Relaxed surfaces of AsB3P2 (P3m1)

Miller indices refer to the conventional cell with roughly a = 3.3 Å, c = 16.2 Å. A slab's termination, or an adsorbate's site, needn't be the most stable one. Unless it was free, the lattice is the bulk crystal's, which may come from another functional.

A (10-10) slab (8 As, 24 B and 16 P atoms), relaxed in r2SCAN with the first 24 atoms held:
48
Lattice="3.2508 0 0 0 16.1739 0 0 0 23.2642" pbc="T T F"
As 0 0.001 9.755
B 0 2.073 9.755
P 0 5.534 9.755
B 0 7.523 9.755
P 0 10.825 9.755
B 0 12.81 9.755
As 1.625 2.799 10.694
B 1.625 4.891 10.694
P 1.625 8.181 10.694
B 1.625 10.167 10.694
P 1.625 13.468 10.694
B 1.625 15.435 10.694
As 1.625 0.001 12.571
B 1.625 2.073 12.571
P 1.625 5.534 12.571
B 1.625 7.523 12.571
P 1.625 10.825 12.571
B 1.625 12.81 12.571
As 0 2.799 13.509
B 0 4.891 13.509
P 0 8.181 13.509
B 0 10.167 13.509
P 0 13.468 13.509
B 0 15.435 13.509
As 1.625 16.151 6.759
P 1.625 5.578 6.999
P 1.625 10.86 7.01
B 1.625 1.87 7.193
B 1.625 7.369 7.34
B 1.625 12.654 7.338
As 0 2.822 7.767
B 0 15.477 7.801
B 0 4.903 7.868
P 0 8.224 7.872
B 0 10.182 7.885
P 0 13.522 7.858
P 0 5.564 15.402
B 0 7.529 15.377
P 0 10.858 15.392
B 0 12.818 15.389
As 0 0.059 15.502
B 0 2.132 15.479
B 1.625 10 15.922
B 1.625 4.714 15.95
B 1.625 15.27 16.049
P 1.625 8.206 16.254
P 1.625 13.465 16.289
As 1.625 2.844 16.483

A (11-20) slab (14 As, 42 B and 28 P atoms), relaxed in r2SCAN:
84
Lattice="5.6305 0 0 0 16.1739 0 0 0 23.6324" pbc="T T F"
As 4.624 0.038 6.648
As 1.012 2.887 6.679
P 0.936 13.479 6.94
P 4.69 5.613 6.982
P 0.951 8.236 7.002
P 4.677 10.848 6.999
B 4.937 1.952 7.116
B 0.693 15.308 7.159
B 0.723 4.758 7.301
B 4.904 12.657 7.337
B 4.913 7.414 7.372
B 0.724 10.041 7.37
B 1.854 2.091 8.439
B 3.778 15.467 8.448
As 1.888 0.036 8.463
As 3.746 2.812 8.473
B 3.753 4.883 8.574
P 1.901 5.55 8.589
B 1.882 7.518 8.607
P 3.722 8.212 8.622
B 3.74 10.171 8.617
P 1.903 10.866 8.614
B 1.879 12.829 8.583
P 3.73 13.515 8.566
As 4.69 0.019 10.138
As 0.944 2.796 10.142
B 4.685 2.078 10.157
B 0.93 4.88 10.205
P 4.688 5.528 10.202
B 4.7 7.516 10.222
P 0.939 8.187 10.214
B 0.925 10.175 10.222
P 4.686 10.848 10.213
B 4.699 12.835 10.207
P 0.943 13.5 10.194
B 0.95 15.463 10.161
As 1.882 0.023 11.816
B 1.864 2.084 11.816
As 3.751 2.803 11.816
B 3.757 4.89 11.816
P 1.882 5.532 11.816
B 1.873 7.526 11.816
P 3.746 8.191 11.816
B 3.752 10.186 11.816
P 1.879 10.85 11.816
B 1.873 12.842 11.816
P 3.751 13.499 11.816
B 3.77 15.464 11.816
B 0.93 4.88 13.427
P 4.688 5.528 13.43
B 4.7 7.516 13.41
P 0.939 8.187 13.418
B 0.925 10.175 13.41
P 4.686 10.848 13.42
B 4.699 12.835 13.426
P 0.943 13.5 13.439
As 4.69 0.019 13.495
B 4.685 2.078 13.475
As 0.944 2.796 13.491
B 0.95 15.463 13.472
P 1.901 5.55 15.044
B 1.882 7.518 15.025
P 3.722 8.212 15.01
B 3.74 10.171 15.015
P 1.903 10.866 15.019
B 1.879 12.829 15.049
B 3.753 4.883 15.058
P 3.73 13.515 15.066
As 1.888 0.036 15.17
B 1.854 2.091 15.193
As 3.746 2.812 15.16
B 3.778 15.467 15.184
B 0.723 4.758 16.331
B 4.913 7.414 16.261
B 0.724 10.041 16.263
B 4.904 12.657 16.296
B 4.937 1.952 16.517
B 0.693 15.308 16.473
P 0.951 8.236 16.63
P 4.677 10.848 16.634
P 4.69 5.613 16.65
P 0.936 13.479 16.693
As 4.624 0.038 16.985
As 1.012 2.887 16.953

A (11-21) slab (14 As, 42 B and 28 P atoms), relaxed in r2SCAN with the first 32 atoms held:
84
Lattice="5.6305 0 0 2.8153 16.2554 0 0 0 24.9935" pbc="T T F"
B 3.754 4.542 10.456
P 1.877 5.181 10.521
B 1.877 7.16 10.719
P 3.754 7.815 10.785
B 3.754 9.791 10.984
P 1.877 10.445 11.05
B 7.507 12.421 11.248
P 3.754 13.075 11.314
B 3.754 15.033 11.511
As 7.507 15.768 11.585
B 4.692 1.575 11.792
As 0.938 2.297 11.864
B 0.938 4.379 12.074
P 4.692 5.019 12.138
B 4.692 6.998 12.337
P 6.569 7.652 12.402
B 6.569 9.628 12.601
P 4.692 10.283 12.667
B 4.692 12.258 12.865
P 6.569 12.913 12.931
B 6.569 14.87 13.128
As 4.692 15.606 13.202
B 1.877 1.413 13.409
As 3.754 2.134 13.482
B 3.754 4.217 13.691
P 1.877 4.856 13.755
B 1.877 6.835 13.954
P 3.754 7.49 14.02
B 3.754 9.466 14.218
P 1.877 10.12 14.284
B 7.507 12.096 14.483
P 3.754 12.75 14.548
As 4.244 2.837 6.363
P 1.87 5.54 7.391
B 2.778 2.956 7.544
B 3.49 4.529 7.581
P 3.753 8.177 7.597
B 2.087 7.316 7.852
P 7.496 10.79 7.862
As 7.387 16.065 7.987
B 3.538 9.937 8.138
P 3.752 13.421 8.095
B 4.735 1.874 8.293
B 7.721 12.553 8.389
B 3.468 15.211 8.523
As 1.039 2.693 8.564
B 0.874 4.727 8.886
P 4.669 5.327 8.92
B 4.683 7.291 9.11
P 6.529 7.98 9.192
B 6.555 9.934 9.392
P 4.724 10.635 9.46
B 4.698 12.592 9.645
P 6.546 13.28 9.702
B 6.604 15.237 9.797
As 4.696 15.966 9.902
As 3.808 2.458 10.145
B 1.892 1.753 10.157
B 3.75 14.703 14.765
As 7.495 15.435 14.88
B 4.665 1.229 15.095
As 0.919 1.985 15.165
B 0.943 4.049 15.302
P 4.723 4.704 15.364
B 4.698 6.663 15.549
P 6.536 7.354 15.613
B 6.564 9.304 15.813
P 4.727 9.996 15.885
B 4.7 11.954 16.095
P 6.556 12.609 16.175
B 2.083 1.036 16.459
B 6.607 14.535 16.523
As 4.709 15.287 16.504
B 3.549 3.785 16.557
B 2.1 6.427 16.772
As 3.831 1.833 16.942
P 1.883 4.589 16.968
B 3.547 9.047 17.037
P 3.767 7.211 17.219
B 2.105 11.657 17.322
P 1.877 9.823 17.49
B 3.409 14.309 17.715
P 3.758 12.465 17.792
As 7.383 15.113 18.374

A (10-11) slab (8 As, 24 B and 16 P atoms), relaxed in r2SCAN with the first 20 atoms held:
48
Lattice="3.2508 0 0 1.6254 16.4171 0 0 0 25.4297" pbc="T T F"
B 1.625 4.014 10.528
P 3.251 10.021 10.621
B 3.251 11.976 10.961
P 1.625 7.255 11.092
B 1.625 9.211 11.432
As 3.251 15.291 11.538
B 1.625 0.916 11.894
P 1.625 12.464 11.999
B 1.625 14.402 12.336
P 1.625 4.326 12.487
B 1.625 6.285 12.828
As 3.251 1.47 12.943
B 3.251 3.531 13.301
P 1.625 9.538 13.394
B 1.625 11.494 13.735
P 3.251 6.772 13.865
B 3.251 8.729 14.206
As 1.625 14.808 14.312
B 3.251 0.433 14.667
P 3.251 11.981 14.772
P 1.626 5.214 6.933
B 1.625 6.967 7.626
B 3.251 4.783 7.853
P 1.625 10.501 7.914
P 3.251 7.741 8.327
B 1.625 12.219 8.544
As 1.625 15.787 8.582
B 3.251 9.683 8.67
P 3.251 12.995 9.204
B 3.251 1.186 9.296
B 3.251 14.937 9.488
P 3.251 4.799 9.759
As 1.625 1.985 10.065
B 3.251 6.755 10.098
B 3.251 13.918 15.139
P 3.251 3.867 15.301
B 3.251 5.811 15.592
As 1.625 0.991 15.754
B 1.625 3 15.77
P 3.251 9.085 16.18
B 3.251 11.016 16.512
P 1.625 6.325 16.571
B 1.625 8.148 16.553
As 3.251 14.37 17.237
P 1.625 11.496 17.515
B 1.625 13.316 17.589
B 3.251 16.394 17.625
As 3.251 0.962 18.291
